Relaxed point defects in CaMoO4 (I41/a)

Each is one defect in a periodic cell, named by the atoms that it adds and removes. Nearby atoms may have rearranged, and its site needn't be the most stable one. Unless it was free, the lattice is the bulk crystal's, which may come from another functional.

Mo in place of one O atom (Ca10Mo11O39, charge -1, atomic moments summing to 0.8 μB), loosely relaxed in r2SCAN:
60
Lattice="-7.8397 -2.6132 5.6913 -7.8397 -2.6132 -5.6913 2.6132 -7.8397 5.6913" pbc="T T T"
O -6.202 -2.743 -3.247
O -6.979 -5.267 -2.466
Mo -7.828 -3.876 -1.689
Ca -5.294 -6.542 -1.408
O -9.163 -4.67 -0.568
O -6.469 -3.113 -0.603
O -3.766 -4.772 -0.44
O -6.685 -8.275 -0.285
O -6.56 -5.634 0.379
O -3.718 -2.101 0.437
O -3.936 -7.318 0.469
O -9.202 -7.222 0.523
O -11.942 -5.741 0.515
O -1.293 -0.477 0.499
Mo -7.721 -3.939 0.82
Ca -10.462 -9.124 1.388
Mo -2.62 -6.57 1.388
Mo -7.88 -6.487 1.444
Ca -10.629 -3.887 1.401
Ca -5.275 -9.067 1.469
Mo -13.15 -6.59 1.485
Ca -4.916 -3.908 1.453
Mo -2.553 -1.243 1.463
O -8.696 -10.448 2.337
O -1.87 -7.86 2.342
O -8.773 -5.022 2.342
O -12.268 -7.837 2.391
O -3.354 -5.308 2.394
O -1.719 -2.475 2.45
O -6.912 -7.543 2.573
O -11.478 -10.476 3.201
O -9.612 -7.722 3.241
O -6.145 -10.339 3.279
O -4.387 -7.813 3.322
O -11.34 -5.288 3.319
O -0.871 -5.25 3.323
O -5.999 -5.165 3.33
O -4.375 -2.661 3.307
Mo -10.606 -11.84 4.109
Mo -5.288 -6.553 4.214
Mo -10.436 -6.509 4.244
Mo 0.074 -6.473 4.232
Ca -7.832 -9.139 4.291
Ca -2.609 -9.112 4.316
Ca -7.877 -3.979 4.301
Ca -2.612 -3.909 4.307
O -9.338 -10.922 5.026
O -11.843 -12.575 5.126
O -1.233 -7.234 5.179
O -9.148 -5.774 5.211
O -4.014 -5.816 5.212
O -6.47 -7.352 5.265
O -9.14 -8.427 6.159
O -6.516 -4.761 6.159
O -3.742 -8.512 6.323
O -6.233 -10.07 6.433
Ca -7.753 -6.688 7.183
Mo -4.878 -9.133 7.517
O -6.202 -8.116 8.405
O -7.061 -10.507 9.115

Mo in place of one Ca atom (Ca9Mo11O40, charge +4), loosely relaxed in r2SCAN:
60
Lattice="-7.8397 -2.6132 5.6913 -7.8397 -2.6132 -5.6913 2.6132 -7.8397 5.6913" pbc="T T T"
O -6.34 -2.358 -3.593
O -7.025 -4.936 -2.595
Ca -5.268 -6.49 -1.492
Mo -7.857 -3.779 -1.528
O -9.131 -4.586 -0.621
O -6.557 -3.107 -0.544
O -6.322 -8.398 -0.367
O -3.801 -4.824 -0.444
O -6.629 -5.713 0.375
O -8.98 -7.276 0.466
O -11.922 -5.788 0.47
O -3.84 -2.046 0.495
O -6.281 -10.644 0.742
O -4.172 -7.644 0.741
Ca -10.497 -9.14 1.442
Mo -5.224 -9.143 1.42
Mo -2.629 -6.643 1.404
Mo -13.176 -6.515 1.438
Mo -7.725 -6.55 1.435
Ca -10.408 -3.923 1.443
Ca -5.22 -3.873 1.399
Mo -2.592 -1.195 1.406
O -6.724 -8.088 2.104
O -12.324 -7.765 2.346
O -8.579 -5.303 2.345
O -3.356 -5.389 2.374
O -7.05 -2.574 2.386
O -1.867 -2.45 2.375
O -8.655 -10.551 2.466
O -1.795 -7.74 2.464
O -6.036 -5.507 3.095
O -5.971 -10.238 3.21
O -4.478 -8.05 3.211
O -9.55 -7.723 3.287
O -11.358 -5.343 3.288
O -11.261 -10.478 3.385
O -0.666 -5.238 3.463
O -4.556 -2.598 3.464
Mo -5.206 -6.668 4.159
Ca -7.796 -3.963 4.198
Ca -7.881 -9.186 4.334
Ca -2.566 -9.098 4.337
Mo -10.452 -6.532 4.267
Ca -2.611 -3.919 4.267
Mo -10.592 -11.777 4.373
Mo 0.138 -6.513 4.374
O -6.505 -7.339 5.145
O -3.933 -5.863 5.07
O -9.261 -5.629 5.244
O -11.973 -12.505 5.321
O -9.435 -10.946 5.439
O -1.025 -7.342 5.436
O -6.493 -9.934 6.146
O -3.956 -8.355 6.15
O -6.434 -4.734 6.069
O -9.219 -8.404 6.188
Mo -5.225 -9.145 7.112
Ca -7.844 -6.576 7.09
O -6.015 -7.877 8.076
O -7.03 -10.426 9.08

Mo in place of one Ca atom (Ca9Mo11O40, charge +3, atomic moments summing to 0.9 μB), loosely relaxed in r2SCAN:
60
Lattice="-7.8397 -2.6132 5.6913 -7.8397 -2.6132 -5.6913 2.6132 -7.8397 5.6913" pbc="T T T"
O -6.223 -2.468 -3.476
O -7.041 -5.049 -2.547
Mo -7.843 -3.787 -1.603
Ca -5.25 -6.492 -1.435
O -9.123 -4.527 -0.659
O -6.58 -3.114 -0.582
O -3.832 -4.775 -0.445
O -6.316 -8.415 -0.244
O -6.63 -5.711 0.4
O -9.025 -7.275 0.451
O -11.877 -5.789 0.452
O -3.838 -2.062 0.464
O -4.063 -7.53 0.627
Ca -10.506 -9.152 1.444
Mo -5.225 -9.144 1.421
Mo -7.761 -6.551 1.435
Mo -2.631 -6.609 1.408
Mo -13.142 -6.512 1.435
Ca -10.397 -3.913 1.444
Ca -5.232 -3.862 1.398
Mo -2.593 -1.228 1.407
O -6.84 -7.982 2.216
O -8.659 -10.549 2.442
O -12.307 -7.759 2.377
O -1.791 -7.74 2.443
O -8.596 -5.306 2.378
O -3.355 -5.344 2.391
O -7.086 -2.592 2.388
O -1.869 -2.492 2.39
O -5.955 -10.235 3.085
O -4.495 -8.053 3.086
O -6.021 -5.399 3.143
O -9.595 -7.753 3.287
O -11.309 -5.311 3.288
O -11.256 -10.5 3.424
O -0.609 -5.247 3.501
O -4.615 -2.59 3.501
Mo -5.221 -6.661 4.088
Ca -7.879 -9.17 4.278
Ca -2.572 -9.119 4.278
Mo -10.451 -6.532 4.267
Ca -7.814 -3.958 4.255
Ca -2.611 -3.918 4.267
Mo -10.583 -11.762 4.445
Mo 0.132 -6.527 4.445
O -3.941 -5.921 5.033
O -6.484 -7.334 5.109
O -9.231 -5.674 5.246
O -11.974 -12.487 5.448
O -9.322 -10.962 5.391
O -1.131 -7.327 5.388
O -6.512 -9.897 6.145
O -3.938 -8.392 6.147
O -6.434 -4.738 6.091
O -9.225 -8.387 6.157
O 1.452 -8.147 6.318
Mo -5.225 -9.145 7.112
Ca -7.832 -6.585 7.089
O -5.978 -7.858 8.079
O -7.034 -10.403 9.115
